Relaxed structures: InP0.9375Sb0.0625/Hg0.4375Cd0.5625S on InP0.9375Sb0.0625(110)

Each layer is strained to the substrate's lattice, and an alloy is one quasirandom cell.

Bulk Hg0.4375Cd0.5625S, strained in its (110) plane (9 Cd, 7 Hg and 16 S atoms), relaxed in r2SCAN+rVV10:
32
Lattice="8.3792 0 0 0 11.85 0 0 0 8.2501" pbc="T T T"
Hg 4.195 0.005 1.025
Hg 8.376 0.005 1.026
S 6.261 4.437 1.027
S 2.108 4.45 1.02
Cd 4.188 5.917 1.029
Hg 8.37 5.901 1.022
S 2.096 10.383 1.029
S 6.285 10.368 1.024
S 4.208 1.496 3.11
S 8.367 1.5 3.11
Hg 2.099 2.958 3.107
Cd 6.287 2.965 3.095
S -0.001 7.398 3.104
S 4.189 7.389 3.098
Hg 2.097 8.869 3.097
Hg 6.281 8.875 3.106
S 2.097 4.471 5.183
S 6.284 4.456 5.155
Cd 4.194 5.909 5.164
Cd 8.377 5.9 5.158
S 2.095 10.404 5.154
S 6.285 10.392 5.177
Cd 4.193 11.835 5.156
Cd 8.377 11.837 5.156
S 4.19 1.509 7.196
S 8.376 1.51 7.197
Cd 2.093 2.944 7.221
Cd 6.284 2.955 7.212
S 4.208 7.405 7.22
S 8.364 7.416 7.201
Hg 2.1 8.866 7.211
Cd 6.282 8.876 7.217

A superlattice of the two layers (18 Cd, 14 Hg, 32 In, 30 P, 32 S and 2 Sb atoms), relaxed in r2SCAN:
128
Lattice="8.3792 0 0 0 11.85 0 0 0 33.262" pbc="T T T"
P 2.095 4.505 0.979
P 6.284 4.516 1.04
P 6.284 10.429 0.965
In 4.222 0.046 1.125
In 8.346 0.046 1.126
In 0.014 5.931 1.064
In 4.175 5.932 1.066
P 2.095 10.5 1.141
In 6.284 8.877 2.965
P 0.019 1.655 3.113
P 4.17 1.656 3.112
In 2.094 3.143 3.102
P 0.027 7.473 3.095
P 4.162 7.472 3.098
In 6.284 3.105 3.154
In 2.095 8.986 3.183
In 0.118 0.232 5.225
In 4.07 0.233 5.223
P 2.094 4.567 5.234
In 4.191 6.041 5.227
In 8.377 6.041 5.222
Sb 6.283 10.469 5.205
P 6.284 4.568 5.252
P 2.094 10.488 5.26
P 0.017 1.64 7.344
P 4.17 1.64 7.342
In 2.094 3.119 7.345
In 6.283 3.089 7.337
P 0.025 7.493 7.335
P 4.161 7.491 7.343
In 2.094 9.011 7.352
In 6.282 8.898 7.453
In 0.002 0.119 9.406
In 4.184 0.118 9.403
P 2.092 4.565 9.427
P 6.284 4.567 9.428
In 0.016 6.015 9.406
In 4.171 6.014 9.417
P 2.093 10.493 9.435
P 6.283 10.491 9.435
In 6.281 8.91 11.429
P 0.015 1.64 11.47
P 4.169 1.646 11.462
In 2.091 3.12 11.51
In 6.283 3.092 11.52
P 0.023 7.499 11.475
P 4.164 7.496 11.489
In 2.095 9.012 11.522
In 0.123 0.223 13.575
In 4.067 0.231 13.564
P 2.095 4.583 13.62
P 6.278 4.579 13.608
In 8.374 6.046 13.577
In 4.188 6.066 13.61
P 2.099 10.483 13.626
Sb 6.28 10.476 13.691
P 0.026 1.652 15.67
P 4.161 1.651 15.667
In 6.283 3.049 15.656
In 2.093 3.112 15.717
P 0.018 7.494 15.675
In 2.119 8.948 15.691
P 4.142 7.409 15.771
In 6.239 8.81 15.886
Hg 4.204 0.076 17.561
Hg 8.365 0.066 17.554
Hg 0.044 5.983 17.602
S 6.298 4.377 17.801
Cd 4.176 5.855 17.772
S 2.096 10.332 17.791
S 2.09 4.364 17.884
S 6.283 10.315 17.891
Hg 2.085 8.74 19.84
S 4.231 1.333 19.86
S 8.347 1.322 19.861
Hg 2.094 2.707 19.925
Cd 6.296 2.822 19.85
S 0.006 7.253 19.877
S 4.193 7.274 19.89
Hg 6.304 8.729 19.943
S 2.102 4.321 21.935
S 6.285 4.318 21.909
Cd 0.007 5.753 21.926
Cd 4.191 5.769 21.938
S 2.099 10.268 21.911
Cd 0.001 11.701 21.929
Cd 4.195 11.701 21.921
S 6.287 10.263 21.984
S 0.001 1.375 23.972
S 4.191 1.37 23.968
Cd 2.097 2.811 23.983
Cd 6.284 2.819 23.968
S 4.205 7.263 23.998
S 8.37 7.269 23.973
Hg 2.098 8.733 23.968
Cd 6.286 8.724 24.002
S 2.109 4.314 26.031
S 6.261 4.298 26.041
Hg 8.371 5.759 26.048
S 6.287 10.242 26.037
Cd 4.188 5.78 26.06
S 2.096 10.242 26.051
Hg 0.004 11.723 26.055
Hg 4.189 11.722 26.052
S 4.209 1.366 28.143
S 8.365 1.372 28.142
Hg 2.1 2.821 28.109
Cd 6.286 2.84 28.118
S 0.002 7.257 28.133
S 4.186 7.251 28.13
Hg 2.095 8.738 28.129
Hg 6.282 8.722 28.089
S 6.285 10.274 30.137
S 2.096 4.334 30.186
S 6.284 4.336 30.177
Cd 0.005 5.78 30.203
Cd 4.186 5.783 30.206
S 2.094 10.257 30.19
Cd 0.008 11.699 30.178
Cd 4.182 11.696 30.18
S 4.198 1.402 32.24
S 8.37 1.402 32.24
S 0.01 7.356 32.228
S 4.181 7.356 32.231
Cd 6.285 8.85 32.239
Cd 2.095 2.895 32.292
Cd 6.284 2.941 32.315
Hg 2.094 8.985 32.467
